Relaxed crystal structures

Ga7AlO12 (P-1), relaxed in r2SCAN:
{"group": "P-1", "cell": {"a": 7.48, "b": 7.593, "c": 8.363, "alpha": 72.73, "beta": 75.3, "gamma": 67.4}, "sites": [["Ga", "2i", 0.0273, 0.291, 0.2881], ["Ga", "2i", 0.0935, 0.0899, 0.7048], ["Ga", "2i", 0.1635, 0.6586, 0.0444], ["Ga", "2i", 0.2259, 0.4576, 0.4614], ["Ga", "2i", 0.2768, 0.0415, 0.0368], ["Ga", "2i", 0.3427, 0.8434, 0.4545], ["Ga", "2i", 0.4102, 0.4113, 0.7969], ["Al", "2i", 0.4709, 0.21, 0.2102], ["O", "2i", 0.0376, 0.3103, 0.5267], ["O", "2i", 0.0516, 0.276, 0.0557], ["O", "2i", 0.1235, 0.8831, 0.618], ["O", "2i", 0.1249, 0.8677, 0.1315], ["O", "2i", 0.197, 0.4721, 0.6954], ["O", "2i", 0.2207, 0.4358, 0.2195], ["O", "2i", 0.2924, 0.0622, 0.2753], ["O", "2i", 0.3099, 0.0189, 0.8047], ["O", "2i", 0.3752, 0.6338, 0.3697], ["O", "2i", 0.3802, 0.6229, 0.878], ["O", "2i", 0.4496, 0.2231, 0.4359], ["O", "2i", 0.4619, 0.1936, 0.9779]]}

Rb3AlO3 (C2/m), relaxed in r2SCAN:
{"group": "C2/m", "cell": {"a": 7.27, "b": 11.414, "c": 6.773, "beta": 104.38}, "sites": [["Rb", "4g", 0, 0.1974, 0], ["Rb", "4h", 0, 0.268, 0.5], ["Rb", "4i", 0.3701, 0, 0.1528], ["Al", "4i", 0.1566, 0, 0.6457], ["O", "4i", 0.0979, 0, 0.3662], ["O", "8j", 0.226, 0.3735, 0.2387]]}

Al2(SeO4)3 (R-3), relaxed in r2SCAN:
{"group": "R-3", "cell": {"a": 8.309, "c": 22.288}, "sites": [["Al", "6c", 0, 0, 0.1422], ["Al", "6c", 0, 0, 0.3514], ["Se", "18f", 0.0024, 0.2871, 0.7489], ["O", "18f", 0.0151, 0.8164, 0.1872], ["O", "18f", 0.0343, 0.1914, 0.0886], ["O", "18f", 0.0895, 0.2149, 0.3998], ["O", "18f", 0.0928, 0.2156, 0.6969]]}

ZnAlAsS (R3m), relaxed in r2SCAN:
{"group": "R3m", "cell": {"a": 3.932, "c": 19.068}, "sites": [["Zn", "3a", 0, 0, 0], ["Al", "3a", 0, 0, 0.4972], ["As", "3a", 0, 0, 0.8733], ["S", "3a", 0, 0, 0.3762]]}

ZnAlAsS (Pmm2), relaxed in r2SCAN:
{"group": "Pmm2", "cell": {"a": 3.942, "b": 3.949, "c": 5.452}, "sites": [["Zn", "1a", 0, 0, 0], ["S", "1b", 0, 0.5, 0.263], ["Al", "1d", 0.5, 0.5, 0.5067], ["As", "1c", 0.5, 0, 0.7549]]}

CdAlSbSe (R3m), relaxed in r2SCAN:
{"group": "R3m", "cell": {"a": 4.35, "c": 21.24}, "sites": [["Cd", "3a", 0, 0, 0], ["Al", "3a", 0, 0, 0.4952], ["Sb", "3a", 0, 0, 0.8692], ["Se", "3a", 0, 0, 0.3808]]}

V3Al2O (P4132), relaxed in r2SCAN:
{"group": "P4_132", "cell": {"a": 6.666}, "sites": [["V", "12d", 0.125, 0.2061, 0.4561], ["Al", "8c", 0.0706, 0.0706, 0.0706], ["O", "4a", 0.375, 0.375, 0.375]]}

V3Al2O (P4132), relaxed in PBEsol:
{"group": "P4_132", "cell": {"a": 6.576}, "sites": [["V", "12d", 0.125, 0.2056, 0.4556], ["Al", "8c", 0.0691, 0.0691, 0.0691], ["O", "4a", 0.375, 0.375, 0.375]]}
